Relaxed structures: amorphous Ta0.5Tb0.5O1.71N0.19 on 4H-SiC

The learned potential PET-MAD made the insulator by melting and quenching. DFT then relaxed each cell, the stacks only partly.

A periodic stack with two interfaces, and hydrogen caps where the channel is cut (C120H24N8O64Si120Ta16Tb16), relaxed in r2SCAN:
368
Lattice="9.2284 5.328 0 -9.2284 5.328 0 0 0 43.8977" pbc="T T T"
Si 1.532 2.668 0.042
Si -0.033 5.319 0.04
Si 3.089 5.3 0.032
Si 6.17 5.34 0.044
Si -1.519 2.666 0.081
Si 4.646 7.959 0.11
C -3.087 7.089 0.549
C 0.021 1.761 0.643
C 3.086 1.782 0.571
C -4.632 4.439 0.594
C 1.528 4.441 0.627
C 4.621 4.432 0.634
C -0.008 7.1 0.599
C 3.074 7.084 0.61
C 1.551 9.738 0.574
C -1.509 9.772 0.624
C -3.051 1.775 0.703
C -1.553 4.449 0.664
Si -3.069 1.774 2.55
Si 0.004 1.769 2.526
Si -4.619 4.445 2.503
Si -1.545 4.446 2.529
Si 1.536 4.439 2.524
Si 4.615 4.433 2.512
Si -6.147 7.105 2.492
Si -3.081 7.1 2.476
Si -0.003 7.105 2.503
Si 3.073 7.099 2.516
Si -1.528 9.769 2.509
Si 1.541 9.759 2.49
C -1.538 0.888 3.142
C 1.538 0.888 3.142
C -6.152 3.552 3.142
C -3.076 3.552 3.142
C 0 3.552 3.142
C 3.076 3.552 3.142
C 6.152 3.552 3.142
C -4.614 6.216 3.142
C -1.538 6.216 3.142
C 1.538 6.216 3.142
C 4.614 6.216 3.142
C 0 8.88 3.142
Si -1.538 0.888 5.036
Si 1.538 0.888 5.036
Si -6.152 3.552 5.036
Si -3.076 3.552 5.036
Si 0 3.552 5.036
Si 3.076 3.552 5.036
Si 6.152 3.552 5.036
Si -4.614 6.216 5.036
Si -1.538 6.216 5.036
Si 1.538 6.216 5.036
Si 4.614 6.216 5.036
Si 0 8.88 5.036
C -3.076 1.776 5.666
C 0 1.776 5.666
C 3.076 1.776 5.666
C -7.69 4.44 5.666
C -4.614 4.44 5.666
C -1.538 4.44 5.666
C 1.538 4.44 5.666
C 4.614 4.44 5.666
C 7.69 4.44 5.666
C -3.076 7.104 5.666
C 0 7.104 5.666
C 3.076 7.104 5.666
Si -3.076 1.776 7.554
Si 0 1.776 7.554
Si 3.076 1.776 7.554
Si -7.69 4.44 7.554
Si -4.614 4.44 7.554
Si -1.538 4.44 7.554
Si 1.538 4.44 7.554
Si 4.614 4.44 7.554
Si 7.69 4.44 7.554
Si -3.076 7.104 7.554
Si 0 7.104 7.554
Si 3.076 7.104 7.554
C 0 0 8.178
C -4.614 2.664 8.178
C -1.538 2.664 8.178
C 1.538 2.664 8.178
C 4.614 2.664 8.178
C -6.152 5.328 8.178
C -3.076 5.328 8.178
C 0 5.328 8.178
C 3.076 5.328 8.178
C 6.152 5.328 8.178
C -1.538 7.992 8.178
C 1.538 7.992 8.178
Si 0 0 10.071
Si -4.614 2.664 10.071
Si -1.538 2.664 10.071
Si 1.538 2.664 10.071
Si 4.614 2.664 10.071
Si -6.152 5.328 10.071
Si -3.076 5.328 10.071
Si 0 5.328 10.071
Si 3.076 5.328 10.071
Si 6.152 5.328 10.071
Si -1.538 7.992 10.071
Si 1.538 7.992 10.071
C -3.076 1.776 10.702
C 0 1.776 10.702
C 3.076 1.776 10.702
C -7.69 4.44 10.702
C -4.614 4.44 10.702
C -1.538 4.44 10.702
C 1.538 4.44 10.702
C 4.614 4.44 10.702
C 7.69 4.44 10.702
C -3.076 7.104 10.702
C 0 7.104 10.702
C 3.076 7.104 10.702
H -3.076 1.776 11.772
H 0 1.776 11.772
H 3.076 1.776 11.772
H -7.69 4.44 11.772
H -4.614 4.44 11.772
H -1.538 4.44 11.772
H 1.538 4.44 11.772
H 4.614 4.44 11.772
H 7.69 4.44 11.772
H -3.076 7.104 11.772
H 0 7.104 11.772
H 3.076 7.104 11.772
H -3.076 1.776 15.632
H 0 1.776 15.632
H 3.076 1.776 15.632
H -7.69 4.44 15.632
H -4.614 4.44 15.632
H -1.538 4.44 15.632
H 1.538 4.44 15.632
H 4.614 4.44 15.632
H 7.69 4.44 15.632
H -3.076 7.104 15.632
H 0 7.104 15.632
H 3.076 7.104 15.632
C -3.076 1.776 16.702
C 0 1.776 16.702
C 3.076 1.776 16.702
C -7.69 4.44 16.702
C -4.614 4.44 16.702
C -1.538 4.44 16.702
C 1.538 4.44 16.702
C 4.614 4.44 16.702
C 7.69 4.44 16.702
C -3.076 7.104 16.702
C 0 7.104 16.702
C 3.076 7.104 16.702
Si 0 0 17.333
Si -4.614 2.664 17.333
Si -1.538 2.664 17.333
Si 1.538 2.664 17.333
Si 4.614 2.664 17.333
Si -6.152 5.328 17.333
Si -3.076 5.328 17.333
Si 0 5.328 17.333
Si 3.076 5.328 17.333
Si 6.152 5.328 17.333
Si -1.538 7.992 17.333
Si 1.538 7.992 17.333
C 0 0 19.227
C -4.614 2.664 19.227
C -1.538 2.664 19.227
C 1.538 2.664 19.227
C 4.614 2.664 19.227
C -6.152 5.328 19.227
C -3.076 5.328 19.227
C 0 5.328 19.227
C 3.076 5.328 19.227
C 6.152 5.328 19.227
C -1.538 7.992 19.227
C 1.538 7.992 19.227
Si -3.076 1.776 19.85
Si 0 1.776 19.85
Si 3.076 1.776 19.85
Si -7.69 4.44 19.85
Si -4.614 4.44 19.85
Si -1.538 4.44 19.85
Si 1.538 4.44 19.85
Si 4.614 4.44 19.85
Si 7.69 4.44 19.85
Si -3.076 7.104 19.85
Si 0 7.104 19.85
Si 3.076 7.104 19.85
C -3.076 1.776 21.738
C 0 1.776 21.738
C 3.076 1.776 21.738
C -7.69 4.44 21.738
C -4.614 4.44 21.738
C -1.538 4.44 21.738
C 1.538 4.44 21.738
C 4.614 4.44 21.738
C 7.69 4.44 21.738
C -3.076 7.104 21.738
C 0 7.104 21.738
C 3.076 7.104 21.738
Si -1.538 0.888 22.369
Si 1.538 0.888 22.369
Si -6.152 3.552 22.369
Si -3.076 3.552 22.369
Si 0 3.552 22.369
Si 3.076 3.552 22.369
Si 6.152 3.552 22.369
Si -4.614 6.216 22.369
Si -1.538 6.216 22.369
Si 1.538 6.216 22.369
Si 4.614 6.216 22.369
Si 0 8.88 22.369
C -1.538 0.888 24.262
C 1.538 0.888 24.262
C -6.152 3.552 24.262
C -3.076 3.552 24.262
C 0 3.552 24.262
C 3.076 3.552 24.262
C 6.152 3.552 24.262
C -4.614 6.216 24.262
C -1.538 6.216 24.262
C 1.538 6.216 24.262
C 4.614 6.216 24.262
C 0 8.88 24.262
Si -3.072 1.775 24.888
Si 0.004 1.783 24.882
Si 3.074 1.775 24.918
Si -4.613 4.441 24.91
Si -1.545 4.437 24.909
Si 1.538 4.444 24.909
Si 4.618 4.436 24.876
Si 7.689 4.443 24.886
Si -3.077 7.097 24.899
Si -0.005 7.103 24.883
Si 3.075 7.105 24.875
Si 1.533 9.766 24.903
C 3.079 7.107 26.74
C -3.068 1.773 26.782
C 0.008 1.805 26.755
C 3.069 1.776 26.845
C -4.618 4.44 26.811
C -1.559 4.431 26.808
C 4.628 4.43 26.751
C 1.541 4.465 26.828
C 7.686 4.457 26.784
C -3.079 7.094 26.792
C -0.019 7.103 26.758
C 1.51 9.761 26.799
Si -0.015 0.053 27.38
Si -1.532 2.654 27.414
Si 1.523 2.685 27.445
Si -0.042 5.346 27.412
Si 3.124 5.347 27.366
Si 6.143 5.331 27.387
Si -4.603 7.995 27.401
Si -1.541 7.997 27.356
Si 1.534 7.957 27.398
Si 4.608 7.985 27.358
Si -6.176 5.29 27.452
Si -3.088 5.32 27.501
O -0.082 0.239 29.03
O -0.119 5.391 29.044
O 3.31 5.379 29
O 1.506 7.837 29.006
O 4.634 7.804 28.988
O -1.578 8.112 29.024
O -1.433 2.535 29.063
O 1.423 2.751 29.109
O -6.235 5.22 29.067
O 6.058 5.282 29.07
O -3.072 5.352 29.131
O -4.489 8.042 29.07
Tb 1.624 4.952 30.332
Ta 4.693 6.497 30.345
Ta -2.951 8.816 30.275
Tb 0.613 9.236 30.307
Ta -0.107 1.966 30.377
Tb -5.55 6.568 30.559
Tb -1.62 5.457 30.758
O 1.472 0.911 31.093
O -0.142 3.674 31.17
O 3.037 6.58 31.298
O -3.322 7.246 31.337
O -1.461 9.28 31.29
O 5.241 4.781 31.355
N -3.623 2.334 31.577
O 2.739 3.291 31.568
O 0.415 6.461 31.694
O -0.896 1.158 31.934
O -4.804 5.337 32.399
O 1.325 9.029 32.376
Ta 1.809 7.189 32.83
Ta -4.015 3.59 32.925
Tb 6.8 5.19 32.979
O -2.359 5.041 33.079
Tb -8.209 5.841 33.201
Ta 2.578 3.538 33.378
N 3.545 8.147 33.537
O 2.389 5.372 33.642
Ta -3.517 6.817 33.593
O -2.487 8.298 33.664
N 3.988 2.45 34.044
O 0.951 2.755 33.999
O 8.623 5.048 34.445
O -3.039 2.834 34.465
O 1.242 7.573 34.642
Tb -0.984 3.729 34.873
O -6.814 5.378 34.935
O 6.109 5.492 35.148
Ta 2.599 8.866 35.153
O -3.428 6.21 35.391
O -4.939 3.48 35.989
Ta 7.819 5.071 36.142
O -1.41 1.851 36.176
Ta 5.54 7.192 36.188
Tb -5.422 7.041 36.324
O -0.436 4.87 36.601
O -1.056 8.631 36.837
N 3.911 6.325 36.956
O 1.876 8.88 36.991
O -3.782 8.367 37.078
O 2.901 3.719 37.152
Tb -2.297 6.686 37.495
O -0.115 0.111 37.599
O 6.399 5.548 37.616
O -3.235 2.938 37.679
Ta 4.54 4.614 37.706
Tb 1.383 5.508 37.744
O -4.601 5.815 38.082
Tb -5.382 3.756 38.186
Ta 0.408 8.871 38.309
O -0.226 6.957 38.412
Tb -1.416 1.898 38.469
O 1.932 7.618 39.243
O -7.436 4.822 39.472
N 4.346 4.577 39.654
O -2.552 7.131 39.777
O -1.57 3.936 39.928
O -0.622 9.172 39.867
N 1.359 4.617 40.004
O 0.212 1.875 40.091
O 2.868 1.913 40.138
O 6.334 6.837 40.114
O -4.626 3.795 40.222
Tb -4.344 6.125 40.511
Tb 6.519 4.079 40.747
Tb -0.356 7.012 40.727
Ta 3.199 3.693 40.917
Ta -7.72 5.969 40.873
Tb 3.199 7.091 40.916
Ta 0.033 3.649 41.016
Ta -2.972 3.054 41.128
N 4.558 2.842 42.038
O 1.487 2.749 42.238
O -3.146 5.105 42.185
O -8.989 5.398 42.225
O -6.253 5.451 42.163
O 1.537 7.778 42.179
O -1.556 8.058 42.247
N -1.462 2.785 42.29
O -0.086 5.25 42.271
O 3.051 5.234 42.258
O 6.198 5.366 42.353
O 4.764 7.838 42.371
Si 4.628 2.692 43.783
Si -6.165 5.332 43.84
Si -3.081 5.291 43.831
Si 1.532 7.951 43.831
Si -9.202 5.325 43.873
Si -1.547 8.006 43.875

A periodic stack with two interfaces, and hydrogen caps where the channel is cut (C120H24N8O64Si120Ta16Tb16), relaxed in r2SCAN:
368
Lattice="9.2284 5.328 0 -9.2284 5.328 0 0 0 44.253" pbc="T T T"
Si 6.167 5.349 0.002
Si -6.14 5.373 0.036
Si 4.618 2.706 0.083
Si -3.101 5.32 0.074
Si 4.58 8.004 0.104
C -0.014 1.786 0.541
C 1.497 4.441 0.546
C -1.546 4.447 0.608
C -7.68 4.46 0.606
C 4.607 4.483 0.624
C -0.009 7.122 0.59
C 3.054 7.097 0.625
C -1.53 9.766 0.592
C -3.089 1.79 0.65
C 3.079 1.802 0.661
C -4.635 4.457 0.672
C -3.092 7.1 0.653
Si -3.077 1.776 2.525
Si -0.002 1.779 2.481
Si 3.073 1.781 2.529
Si -7.69 4.442 2.501
Si -4.619 4.445 2.543
Si -1.533 4.439 2.505
Si 1.526 4.44 2.473
Si 4.611 4.453 2.511
Si -3.077 7.101 2.531
Si 0 7.104 2.488
Si 3.07 7.097 2.511
Si -1.532 9.764 2.498
C -1.538 0.888 3.142
C 1.538 0.888 3.142
C -6.152 3.552 3.142
C -3.076 3.552 3.142
C 0 3.552 3.142
C 3.076 3.552 3.142
C 6.152 3.552 3.142
C -4.614 6.216 3.142
C -1.538 6.216 3.142
C 1.538 6.216 3.142
C 4.614 6.216 3.142
C 0 8.88 3.142
Si -1.538 0.888 5.036
Si 1.538 0.888 5.036
Si -6.152 3.552 5.036
Si -3.076 3.552 5.036
Si 0 3.552 5.036
Si 3.076 3.552 5.036
Si 6.152 3.552 5.036
Si -4.614 6.216 5.036
Si -1.538 6.216 5.036
Si 1.538 6.216 5.036
Si 4.614 6.216 5.036
Si 0 8.88 5.036
C -3.076 1.776 5.666
C 0 1.776 5.666
C 3.076 1.776 5.666
C -7.69 4.44 5.666
C -4.614 4.44 5.666
C -1.538 4.44 5.666
C 1.538 4.44 5.666
C 4.614 4.44 5.666
C 7.69 4.44 5.666
C -3.076 7.104 5.666
C 0 7.104 5.666
C 3.076 7.104 5.666
Si -3.076 1.776 7.554
Si 0 1.776 7.554
Si 3.076 1.776 7.554
Si -7.69 4.44 7.554
Si -4.614 4.44 7.554
Si -1.538 4.44 7.554
Si 1.538 4.44 7.554
Si 4.614 4.44 7.554
Si 7.69 4.44 7.554
Si -3.076 7.104 7.554
Si 0 7.104 7.554
Si 3.076 7.104 7.554
C 0 0 8.178
C -4.614 2.664 8.178
C -1.538 2.664 8.178
C 1.538 2.664 8.178
C 4.614 2.664 8.178
C -6.152 5.328 8.178
C -3.076 5.328 8.178
C 0 5.328 8.178
C 3.076 5.328 8.178
C 6.152 5.328 8.178
C -1.538 7.992 8.178
C 1.538 7.992 8.178
Si 0 0 10.071
Si -4.614 2.664 10.071
Si -1.538 2.664 10.071
Si 1.538 2.664 10.071
Si 4.614 2.664 10.071
Si -6.152 5.328 10.071
Si -3.076 5.328 10.071
Si 0 5.328 10.071
Si 3.076 5.328 10.071
Si 6.152 5.328 10.071
Si -1.538 7.992 10.071
Si 1.538 7.992 10.071
C -3.076 1.776 10.702
C 0 1.776 10.702
C 3.076 1.776 10.702
C -7.69 4.44 10.702
C -4.614 4.44 10.702
C -1.538 4.44 10.702
C 1.538 4.44 10.702
C 4.614 4.44 10.702
C 7.69 4.44 10.702
C -3.076 7.104 10.702
C 0 7.104 10.702
C 3.076 7.104 10.702
H -3.076 1.776 11.772
H 0 1.776 11.772
H 3.076 1.776 11.772
H -7.69 4.44 11.772
H -4.614 4.44 11.772
H -1.538 4.44 11.772
H 1.538 4.44 11.772
H 4.614 4.44 11.772
H 7.69 4.44 11.772
H -3.076 7.104 11.772
H 0 7.104 11.772
H 3.076 7.104 11.772
H -3.076 1.776 15.632
H 0 1.776 15.632
H 3.076 1.776 15.632
H -7.69 4.44 15.632
H -4.614 4.44 15.632
H -1.538 4.44 15.632
H 1.538 4.44 15.632
H 4.614 4.44 15.632
H 7.69 4.44 15.632
H -3.076 7.104 15.632
H 0 7.104 15.632
H 3.076 7.104 15.632
C -3.076 1.776 16.702
C 0 1.776 16.702
C 3.076 1.776 16.702
C -7.69 4.44 16.702
C -4.614 4.44 16.702
C -1.538 4.44 16.702
C 1.538 4.44 16.702
C 4.614 4.44 16.702
C 7.69 4.44 16.702
C -3.076 7.104 16.702
C 0 7.104 16.702
C 3.076 7.104 16.702
Si 0 0 17.333
Si -4.614 2.664 17.333
Si -1.538 2.664 17.333
Si 1.538 2.664 17.333
Si 4.614 2.664 17.333
Si -6.152 5.328 17.333
Si -3.076 5.328 17.333
Si 0 5.328 17.333
Si 3.076 5.328 17.333
Si 6.152 5.328 17.333
Si -1.538 7.992 17.333
Si 1.538 7.992 17.333
C 0 0 19.227
C -4.614 2.664 19.227
C -1.538 2.664 19.227
C 1.538 2.664 19.227
C 4.614 2.664 19.227
C -6.152 5.328 19.227
C -3.076 5.328 19.227
C 0 5.328 19.227
C 3.076 5.328 19.227
C 6.152 5.328 19.227
C -1.538 7.992 19.227
C 1.538 7.992 19.227
Si -3.076 1.776 19.85
Si 0 1.776 19.85
Si 3.076 1.776 19.85
Si -7.69 4.44 19.85
Si -4.614 4.44 19.85
Si -1.538 4.44 19.85
Si 1.538 4.44 19.85
Si 4.614 4.44 19.85
Si 7.69 4.44 19.85
Si -3.076 7.104 19.85
Si 0 7.104 19.85
Si 3.076 7.104 19.85
C -3.076 1.776 21.738
C 0 1.776 21.738
C 3.076 1.776 21.738
C -7.69 4.44 21.738
C -4.614 4.44 21.738
C -1.538 4.44 21.738
C 1.538 4.44 21.738
C 4.614 4.44 21.738
C 7.69 4.44 21.738
C -3.076 7.104 21.738
C 0 7.104 21.738
C 3.076 7.104 21.738
Si -1.538 0.888 22.369
Si 1.538 0.888 22.369
Si -6.152 3.552 22.369
Si -3.076 3.552 22.369
Si 0 3.552 22.369
Si 3.076 3.552 22.369
Si 6.152 3.552 22.369
Si -4.614 6.216 22.369
Si -1.538 6.216 22.369
Si 1.538 6.216 22.369
Si 4.614 6.216 22.369
Si 0 8.88 22.369
C -1.538 0.888 24.262
C 1.538 0.888 24.262
C -6.152 3.552 24.262
C -3.076 3.552 24.262
C 0 3.552 24.262
C 3.076 3.552 24.262
C 6.152 3.552 24.262
C -4.614 6.216 24.262
C -1.538 6.216 24.262
C 1.538 6.216 24.262
C 4.614 6.216 24.262
C 0 8.88 24.262
Si -0.003 1.767 24.897
Si -4.603 4.431 24.902
Si -1.538 4.441 24.899
Si 1.543 4.436 24.885
Si 4.609 4.436 24.884
Si -6.161 7.094 24.886
Si -3.081 7.117 24.899
Si 0.006 7.095 24.881
Si 3.08 7.112 24.904
Si 6.159 7.094 24.916
Si -1.53 9.769 24.881
Si 1.541 9.761 24.897
C -0.007 1.753 26.803
C -4.559 4.413 26.794
C -1.53 4.443 26.799
C 1.558 4.42 26.777
C 4.595 4.424 26.766
C -6.189 7.053 26.768
C 0.024 7.067 26.76
C 3.095 7.117 26.807
C 6.182 7.053 26.833
C -3.089 7.154 26.81
C 1.556 9.742 26.788
C -1.499 9.755 26.762
Si 1.524 2.641 27.388
Si -1.527 2.664 27.433
Si 4.505 2.658 27.409
Si 6.17 5.232 27.413
Si -6.108 5.26 27.407
Si 0.025 5.303 27.395
Si 3.089 5.336 27.369
Si -3.055 5.379 27.412
Si -1.477 7.988 27.35
Si 1.539 7.977 27.441
Si 0.03 10.625 27.412
Si 4.663 7.962 27.466
O 1.386 2.63 29.048
O 4.226 2.624 29.041
O 6.124 4.926 29.014
O -6.012 5.15 29.019
O 3.072 5.468 29.038
O -3.021 5.608 29.033
O -1.315 8.04 28.998
O -1.419 2.819 29.081
O 0.192 5.222 29.056
O 4.809 7.875 29.105
O 0.119 10.484 29.092
N 1.374 7.886 29.175
Tb -3.181 7.721 30.096
Ta 1.672 6.205 30.26
Ta 0.088 8.976 30.333
Ta -0.034 3.428 30.394
Tb 4.959 6.004 30.45
Tb -6.871 6.44 30.418
Tb -3.507 4.078 30.547
O 1.34 4.532 31.203
O -1.37 4.37 31.319
O 3.08 6.677 31.42
O 0.421 1.984 31.496
O 0.483 7.232 31.521
N -1.601 8.914 31.47
O -2.989 2.052 31.566
O 1.21 9.916 31.611
O -3.427 6.263 31.755
O -5.194 4.141 31.988
O 4.985 4.336 32.334
Tb -1.333 6.268 32.513
O -6.025 6.802 32.482
Ta 6.747 4.144 33.049
Tb 2.459 8.208 32.974
Ta -4.81 5.544 33.341
Tb 1.165 0.981 33.462
Ta -3.035 2.222 33.471
O -3.133 4.133 33.527
O 7.446 5.835 33.529
O 4.568 6.881 33.911
O -1.855 7.974 34.043
Tb 3.477 4.543 34.218
N -6.297 4.825 34.344
O -0.453 5.409 34.295
O 2.049 6.187 34.291
O 1.942 2.863 34.548
O 0.771 8.464 34.744
O -3.685 6.26 34.8
O 5.584 4.176 35.09
O -2.185 2.41 35.196
Ta 0.542 6.743 35.338
O 0.609 0.857 35.633
Tb -2.122 4.628 35.615
Ta -2.679 7.968 36.06
Tb -7.181 4.503 36.341
O -1.199 6.68 36.309
Ta 1.479 2.452 36.37
Tb 6.605 5.938 36.396
O 2.745 4.161 36.642
N -0.085 3.391 37.04
O 1.584 6.921 36.983
N -1.663 9.265 37.118
O 4.499 6.296 37.188
O -6.614 6.506 37.257
O -3.818 7.417 37.353
O -5.354 3.68 37.587
O -2.629 4.68 37.825
Ta 2.614 5.599 37.883
N -2.468 2.009 38.183
Ta -1.268 3.468 38.565
Tb -4.667 5.749 38.55
Ta 4.881 7.677 38.64
O 1.373 4.974 39.045
Ta -1.367 8.915 39.068
O 3.607 6.387 39.455
O 0.017 10.007 39.718
N -1.019 7.213 39.816
O -0.264 2.646 40.021
O -4.643 3.839 40.041
O 6.541 4.489 39.993
O -6.446 5.963 40.067
O 3.292 3.417 40.427
O -2.011 4.521 40.39
O -3.908 6.674 40.537
O 5.859 7.131 40.551
Tb -1.329 0.863 41.055
Tb 1.164 4.151 41.141
Tb 4.648 5.084 41.18
Tb -7.537 4.361 41.265
Ta -5.574 7.109 41.314
Ta -1.654 6.333 41.387
Ta -3.355 3.524 41.477
N -0.236 5.479 42.401
O 1.746 2.538 42.542
O -9.14 5.312 42.544
O -1.78 2.678 42.555
O -3.119 5.199 42.647
O 2.964 5.289 42.562
O 6.261 5.41 42.63
O -6.074 5.515 42.627
O -1.743 7.814 42.614
O 1.614 8.064 42.599
O -4.613 2.835 42.72
O 4.62 2.78 42.707
Si -0.046 5.372 44.134
Si 1.565 2.648 44.188
Si -1.583 2.677 44.228
Si -9.214 5.32 44.205
Si 3.036 5.335 44.197
Si -1.568 7.981 44.248
Si 1.542 8 44.204
